Relaxed structures: P42/nmc ZrO2(001) on P-43m Cu3TaS4(100)

5 cells of ZrO2(001) on 2 of Cu3TaS4(100), with [120] along [011]; the film is strained by −4.2% and −4.2% in the plane and +2.2% along its normal. The learned potential PET-MAD placed the film on the substrate, for up to three pairs of terminations. DFT then relaxed up to 6 Å on each side of the interface, with the rest of the substrate held and the rest of the film rigid, and the same atoms of each slab alone.

The strained slab of P42/nmc ZrO2(001) alone (70 O and 35 Zr atoms), relaxed in r2SCAN+rVV10:
105
Lattice="5.4481 5.4481 0 -5.4481 5.4481 0 0 0 32" pbc="T T F"
O 0.016 0.433 6.947
O -1.073 3.701 6.947
O 2.196 4.791 6.947
O -2.163 6.97 6.947
O 1.106 8.06 6.947
Zr -0.529 2.067 7.952
Zr 2.74 3.156 7.952
Zr -1.618 5.335 7.952
Zr 1.651 6.425 7.952
Zr 0.561 9.694 7.952
O 1.106 2.612 8.959
O -3.253 4.791 8.959
O 0.016 5.881 8.959
O 3.285 6.971 8.959
O -1.074 9.15 8.959
O 0.016 0.433 9.632
O -1.074 3.702 9.632
O 2.195 4.792 9.632
O -2.163 6.971 9.632
O 1.105 8.06 9.632
Zr -2.708 3.156 10.664
Zr 0.561 4.245 10.664
Zr 3.83 5.335 10.664
Zr -3.797 6.425 10.664
Zr -0.529 7.514 10.664
O 1.105 2.611 11.719
O -3.253 4.79 11.719
O 0.015 5.88 11.719
O 3.284 6.969 11.719
O -1.074 9.148 11.719
O 0.015 0.432 12.279
O -1.074 3.7 12.279
O 2.195 4.79 12.279
O -2.164 6.969 12.279
O 1.105 8.059 12.279
Zr -0.529 2.066 13.341
Zr 2.74 3.155 13.341
Zr -1.619 5.335 13.341
Zr 1.65 6.424 13.341
Zr 0.561 9.693 13.341
O 1.105 2.613 14.42
O -3.253 4.792 14.42
O 0.015 5.882 14.42
O 3.284 6.971 14.42
O -1.074 9.15 14.42
O 0.015 0.434 14.922
O -1.075 3.702 14.922
O 2.194 4.792 14.922
O -2.164 6.971 14.922
O 1.104 8.061 14.922
Zr -2.708 3.155 16
Zr 0.561 4.244 16
Zr 3.83 5.334 16
Zr -3.797 6.423 16
Zr -0.528 7.513 16
O 1.106 2.611 17.08
O -3.252 4.79 17.08
O 0.017 5.88 17.08
O 3.285 6.97 17.08
O -1.073 9.149 17.08
O 0.018 0.432 17.581
O -1.072 3.701 17.581
O 2.197 4.79 17.581
O -2.161 6.97 17.581
O 1.107 8.059 17.581
Zr -0.529 2.066 18.659
Zr 2.74 3.155 18.659
Zr -1.619 5.335 18.659
Zr 1.65 6.424 18.659
Zr 0.561 9.693 18.659
O 1.105 2.614 19.717
O -3.254 4.793 19.717
O 0.015 5.883 19.717
O 3.284 6.972 19.717
O -1.074 9.152 19.717
O 0.014 0.434 20.28
O -1.075 3.703 20.28
O 2.194 4.793 20.28
O -2.165 6.972 20.28
O 1.104 8.061 20.28
Zr -2.705 3.15 21.334
Zr 0.564 4.24 21.334
Zr 3.832 5.33 21.334
Zr -3.795 6.419 21.334
Zr -0.526 7.509 21.334
O 1.095 2.603 22.365
O -3.263 4.782 22.365
O 0.006 5.872 22.365
O 3.275 6.961 22.365
O -1.084 9.14 22.365
O 0.006 0.424 23.035
O -1.084 3.692 23.035
O 2.185 4.782 23.035
O -2.174 6.961 23.035
O 1.095 8.051 23.035
Zr -0.539 2.058 24.041
Zr 2.729 3.147 24.041
Zr -1.629 5.327 24.041
Zr 1.64 6.416 24.041
Zr 0.55 9.685 24.041
O 1.095 2.601 25.056
O -3.263 4.78 25.056
O 0.006 5.87 25.056
O 3.275 6.96 25.056
O -1.084 9.139 25.056
